Relaxed point defects in BaGa4O7 (C2/c)

Each is one defect in a periodic cell, named by the atoms that it adds and removes. Nearby atoms may have rearranged, and its site needn't be the most stable one. Unless it was free, the lattice is the bulk crystal's, which may come from another functional.

Ga in place of one O atom (Ba8Ga33O55, charge +4, atomic moments summing to 0.6 μB), loosely relaxed in r2SCAN:
96
Lattice="-1.4555 9.4102 5.6001 -1.4555 -9.4102 5.6001 12.2077 0 5.5943" pbc="T T T"
Ga 1.756 -0.755 1.663
O 3.512 -0.466 2.311
O 0.663 -0.449 3.106
O 0.635 2.352 3.703
Ga 3.905 -0.605 4.128
Ga 0.683 4.092 4.123
O 5.564 0.063 4.327
Ga 7.229 -0.668 4.434
Ga 1.004 0.763 4.462
O -0.94 4.867 4.554
O -0.836 -4.633 4.676
O 3.444 -2.319 4.936
O 2.734 0.442 5.125
O 4.039 4.326 5.136
O 3.868 -5.101 5.194
O 10.365 -0.308 5.426
O -0.136 0.291 5.853
O 1.238 4.293 5.94
O 7.556 -0.746 6.317
O 0.535 -2.498 6.433
O -0.004 7.099 6.385
Ga 2.412 -2.372 6.53
Ga 2.734 -5.476 6.561
O 6.984 2.165 6.556
Ga 2.939 3.997 6.618
Ga -0.058 5.354 6.733
Ga -0.101 -4.301 6.755
Ga 9.359 -0.893 6.83
Ba 5.699 -2.879 6.868
Ga 3.364 0.684 6.876
Ba 5.315 6.53 6.892
O 4.896 -0.259 7.059
Ba 11.533 1.756 7.094
O -1.756 -4.825 7.24
Ga 6.518 0.565 7.233
Ga 7.519 3.773 7.232
Ga 7.584 -5.683 7.281
Ga 0.285 -0.738 7.277
O -1.681 4.557 7.331
O 3.219 2.373 7.43
O 3.079 -6.994 7.459
O 9.877 -2.514 7.507
O 2.96 -3.819 7.624
O 2.195 -0.748 7.669
O 9.313 4.007 7.794
O 3.263 5.187 8.049
O 9.656 0.235 8.259
O 6.476 -5.004 8.584
O 0.447 -4.383 8.643
O 6.47 4.376 8.594
O -0.741 -0.432 8.707
O 0.387 5.283 8.675
O 6.786 -8.78 9.112
O 6.812 0.651 9.101
Ga -0.987 4.155 9.129
O -0.716 2.392 9.215
Ga 2.061 -3.897 9.418
O 6.193 -2.274 9.372
Ga 2.061 5.448 9.397
O 6.081 7.073 9.439
Ga 8.601 0.855 9.623
Ga 9.675 4.076 9.648
Ga 9.657 -5.335 9.739
Ga 2.542 -0.622 9.728
Ba 4.6 -6.627 9.759
O 4.139 0.198 9.785
Ba 4.547 2.879 9.764
Ba 10.83 -1.787 9.852
Ga 6.788 -3.877 10.021
Ga 5.75 -0.636 10.003
Ga 6.827 5.502 9.995
Ga -0.416 0.818 10.081
O 2.392 -2.326 10.225
O 9.12 -6.943 10.313
O 9.154 2.469 10.273
O 8.611 -4.006 10.553
O 1.354 0.508 10.638
O 8.627 5.372 10.573
O 8.901 -0.311 11.034
O 5.79 -4.49 11.413
O 5.911 4.864 11.446
O -1.488 0.485 11.515
O 6.03 -0.742 11.887
O 5.537 2.165 12.188
Ga 8.819 -4.095 12.435
Ga 7.83 -0.879 12.41
Ga 8.849 5.288 12.437
Ga 1.755 0.658 12.497
Ba 10.053 1.713 12.624
O 3.368 -0.153 12.654
Ga 5.022 0.568 12.828
O 8.402 -2.475 13.073
O 7.928 3.988 13.461
O 8.142 0.289 13.813
Ga 7.133 0.857 15.23
Ba 9.358 -1.774 15.449

Ga in place of one Ba atom (Ba7Ga33O56, charge +1), loosely relaxed in r2SCAN:
96
Lattice="-1.4555 9.4102 5.6001 -1.4555 -9.4102 5.6001 12.2077 0 5.5943" pbc="T T T"
Ga -0.361 1.921 1.391
Ga 1.825 -0.736 1.683
O 3.621 -0.412 2.201
O 0.849 -0.669 3.205
O 0.443 2.168 3.381
Ga 4.093 -0.517 4.036
O 5.74 0.268 4.193
Ga 0.43 3.883 4.183
Ga 0.594 -5.255 4.28
O -1.085 -4.549 4.361
Ga 7.387 -0.517 4.354
Ga 1.086 0.684 4.403
O 3.905 -2.213 4.616
O 2.891 0.628 4.977
O 3.821 -4.978 5.28
O 3.748 4.348 5.309
O 0.088 0.279 5.905
O 0.843 4.045 6.044
O 1.033 -5.205 6.106
O -0.191 -8.655 6.173
O 7.859 -0.412 6.189
O 0.143 7.077 6.405
O 6.772 2.356 6.573
Ga 2.786 -5.447 6.719
Ga 9.656 -0.737 6.705
Ga 2.641 3.867 6.685
O -0.212 -2.513 6.811
Ga 3.321 0.615 6.834
O -1.815 -5.437 6.989
Ba 5.064 -2.857 6.996
O 4.976 -0.158 6.971
Ga -0.157 5.385 7.024
Ba 4.963 6.55 6.991
Ga -0.24 -4.311 7.104
Ga 6.605 0.652 7.117
Ga 7.385 -5.54 7.299
Ga 7.239 3.963 7.267
O 3.252 -7.054 7.415
Ga 0.398 -0.854 7.366
O 3.06 2.281 7.473
O 9.883 -2.335 7.583
O 2.195 -0.557 7.818
O 10.217 0.753 7.814
O 9.183 -5.368 7.938
O 8.991 4.205 7.879
O 2.962 5.098 8.028
O 3.07 -4.277 8.12
O 6.28 -5.06 8.677
O 6.202 4.434 8.705
O -0.636 -0.29 8.806
O 0.226 -4.454 8.911
O 7.17 0.547 8.919
O 0.214 5.321 8.889
O 6.308 -2.264 9.342
O -0.712 2.461 9.324
Ga 8.974 0.921 9.376
O 6.119 7.199 9.371
Ga 1.936 -3.902 9.515
Ga 1.983 5.597 9.491
O 11.112 4.863 9.599
Ga 2.605 -0.585 9.67
Ga 9.433 4.159 9.705
Ba 4.288 -6.448 9.793
Ga 9.594 -5.528 9.8
O 4.285 0.155 9.793
Ba 4.285 2.91 9.792
Ba 11.073 -1.933 9.946
Ga 5.967 -0.584 9.919
Ga 6.637 -3.901 10.073
Ga 6.586 5.598 10.094
O 2.264 -2.265 10.246
Ga -0.403 0.918 10.21
O 9.287 2.464 10.261
O 9.583 -7.243 10.602
O 8.347 -4.455 10.676
O 1.401 0.546 10.67
O 8.355 5.322 10.696
O 9.205 -0.288 10.78
O 9.175 8.738 10.782
O 5.5 -4.278 11.465
O 5.605 5.097 11.555
O 6.374 -0.557 11.771
O 5.508 2.282 12.114
Ga 8.172 -0.856 12.22
Ga 8.813 -4.313 12.485
Ga 1.964 0.651 12.472
O 3.593 -0.158 12.615
Ba 10.387 1.86 12.589
O 10.39 4.631 12.578
Ga 8.728 5.385 12.562
O 8.784 -2.514 12.774
Ga 5.247 0.616 12.754
O 8.481 0.277 13.682
O 5.678 0.628 14.612
Ba 9.7 -1.932 15.236
Ga 7.483 0.68 15.184

Ga in place of one Ba atom (Ba7Ga33O56, charge -1), relaxed in r2SCAN:
96
Lattice="-1.4555 9.4102 5.6001 -1.4555 -9.4102 5.6001 12.2077 0 5.5943" pbc="T T T"
Ga 1.91 -0.791 1.628
O 3.72 -0.533 2.159
O 1.002 -0.582 3.189
O 0.739 2.38 3.642
Ga 4.11 -0.571 4.003
O -1.087 -4.507 4.196
O 5.741 0.226 4.192
Ga 0.539 -5.309 4.33
Ga 0.504 4.04 4.298
Ga 7.372 -0.57 4.382
Ga 1.194 0.788 4.39
O 3.91 -2.251 4.63
O 2.997 0.617 4.967
O 10.481 -0.584 5.197
O 3.802 -5.012 5.326
O 3.772 4.36 5.332
O 0.151 0.362 5.85
O 0.98 -5.223 6.159
O 7.763 -0.533 6.225
O 0.914 4.097 6.157
O 0.113 6.971 6.491
O -0.01 -2.448 6.567
O 6.812 2.295 6.568
Ga 2.732 -5.503 6.734
Ga 2.688 3.875 6.731
Ga 9.572 -0.794 6.759
Ga 3.386 0.605 6.807
Ba 5.035 -2.889 6.985
O 5.001 -0.209 6.998
Ba -1.817 1.797 6.998
Ga 11.845 2.036 6.978
Ba 4.986 6.523 7.003
Ga -0.214 -4.151 7.134
Ga -0.188 5.312 7.113
Ga 0.474 -0.823 7.231
Ga 6.615 0.609 7.175
Ga 7.336 -5.533 7.256
Ga 7.29 3.907 7.255
O 3.214 -7.114 7.42
O 9.912 -2.44 7.497
O 3.149 2.272 7.454
O 9.109 -5.314 7.832
O 2.262 -0.58 7.764
O 9.042 4.187 7.829
O 3.064 -4.343 8.138
O 3.028 5.058 8.112
O 9.9 0.347 8.154
O -0.581 -0.34 8.645
O 6.25 -5.051 8.656
O 6.22 4.398 8.662
O 0.202 -4.186 8.977
O 7.027 0.581 9.016
O 0.206 5.274 8.965
O -0.606 2.449 9.293
O 6.168 -2.266 9.35
O 6.117 7.16 9.356
Ga 1.966 -3.887 9.537
Ga 8.824 0.832 9.538
Ga 1.97 5.556 9.527
Ga 2.663 -0.596 9.611
Ga 9.522 -5.37 9.692
Ga 9.486 4.101 9.659
Ba 4.284 -6.502 9.794
Ba -2.53 -1.802 9.792
Ba 11.106 -1.8 9.789
O 4.285 0.207 9.792
Ba 4.282 2.91 9.794
O 11.114 4.902 9.763
Ga 5.906 -0.594 9.974
Ga -0.253 0.831 10.047
Ga 6.601 -3.888 10.052
Ga 6.6 5.556 10.061
O 2.401 -2.266 10.238
O 9.301 -7.035 10.348
O 9.178 2.448 10.295
O 8.364 -4.192 10.611
O 1.544 0.582 10.569
O 8.362 5.273 10.624
O 9.154 -0.339 10.94
O -1.331 0.349 11.431
O 5.502 -4.343 11.45
O 5.541 5.06 11.475
O 6.31 -0.578 11.82
O 5.423 2.273 12.131
Ga 8.097 -0.823 12.354
Ga 1.957 0.611 12.411
Ga 8.783 -4.153 12.456
Ga 8.757 5.309 12.477
O 10.39 -5.016 12.576
O 3.57 -0.208 12.588
O 10.39 4.512 12.578
Ga 5.185 0.606 12.778
O 8.579 -2.449 13.017
O 8.421 0.361 13.736
O 5.576 0.618 14.618
Ga 7.378 0.786 15.197

One interstitial F atom (Ba8FGa32O56, charge -1), relaxed in r2SCAN:
97
Lattice="-1.4555 9.4102 5.6001 -1.4555 -9.4102 5.6001 12.2077 0 5.5943" pbc="T T T"
Ba -0.235 1.719 1.331
O 3.873 -0.543 2.141
O 1.067 -0.398 2.971
O 1.508 -4.03 3.404
O 0.811 2.414 3.699
Ba -0.973 -1.859 4.04
Ga 4.216 -0.561 3.991
O 5.822 0.269 4.118
Ga 0.46 -5.298 4.336
Ga 7.42 -0.572 4.328
Ga 1.317 0.792 4.363
Ga 0.465 4.053 4.386
O 3.895 -2.232 4.584
O 3.099 0.64 4.932
O 10.634 -0.43 5.31
O 3.634 -4.956 5.351
O 3.623 4.395 5.378
O 0.255 0.273 5.762
O 7.833 -0.458 6.146
O 0.824 -5.347 6.211
O 0.752 3.981 6.247
O 0.048 -2.493 6.504
O 6.816 2.324 6.542
O 0.813 6.748 6.499
Ga 9.568 -0.899 6.739
Ga 2.61 -5.513 6.757
Ga 3.443 0.598 6.797
Ga 2.543 3.851 6.77
O 5.064 -0.211 6.908
Ba -1.688 1.807 6.941
F -1.694 7.013 6.894
Ba 4.922 -2.902 7.008
Ga 6.665 0.626 7.125
Ga -0.327 5.431 7.092
Ba 4.815 6.512 7.058
Ga -0.289 -4.138 7.162
Ga 0.555 -0.877 7.176
Ga 0.672 8.439 7.171
Ga 7.272 -5.505 7.263
Ga 7.219 3.94 7.271
O 3.197 -7.111 7.401
O 3.097 2.24 7.439
O 9.448 -2.524 7.552
O 2.348 -0.647 7.718
O 9.045 -5.321 7.809
O 8.987 4.19 7.841
O 10.01 0.288 8.112
O 2.921 -4.366 8.174
O 2.944 4.948 8.201
O -0.484 -0.339 8.586
O 6.16 -5.062 8.666
O 6.15 4.369 8.695
O 7.131 0.524 8.95
O 0.088 -4.117 9.021
O 6.093 -2.282 9.334
O 6.106 7.138 9.347
O -0.677 2.432 9.363
Ga 8.911 0.763 9.508
Ga 1.846 5.583 9.518
Ga 9.424 -5.344 9.644
Ga 1.857 -3.844 9.581
Ga 2.737 -0.593 9.582
O 4.35 0.232 9.697
Ga 9.431 4.103 9.674
Ba 4.162 -6.467 9.831
Ba -2.448 -1.854 9.843
Ba 4.151 2.94 9.831
O 11.03 -4.515 9.853
Ga 5.961 -0.588 9.927
O 11.062 4.89 9.859
Ga -0.166 0.804 10
Ga 6.507 -3.891 10.064
Ga 6.532 5.531 10.094
O 2.403 -2.236 10.233
O 9.28 2.394 10.225
O 9.258 -7.028 10.276
O 1.637 0.641 10.515
O 8.266 -4.215 10.634
O 8.304 5.256 10.65
O 9.275 -0.393 10.908
O -1.206 0.207 11.39
O 5.396 -4.309 11.472
O 5.412 5.056 11.467
O 6.43 -0.513 11.749
O 5.389 2.296 12.12
Ga 8.197 -0.821 12.328
Ga 2.047 0.639 12.373
Ga 8.721 -4.132 12.461
O 3.646 -0.212 12.485
Ga 8.748 5.363 12.509
O 10.316 -4.982 12.65
Ga 5.255 0.604 12.713
O 10.321 4.44 12.669
O 8.571 -2.44 13.071
O 8.543 0.34 13.732
O 5.669 0.53 14.54
Ga 7.43 0.766 15.129
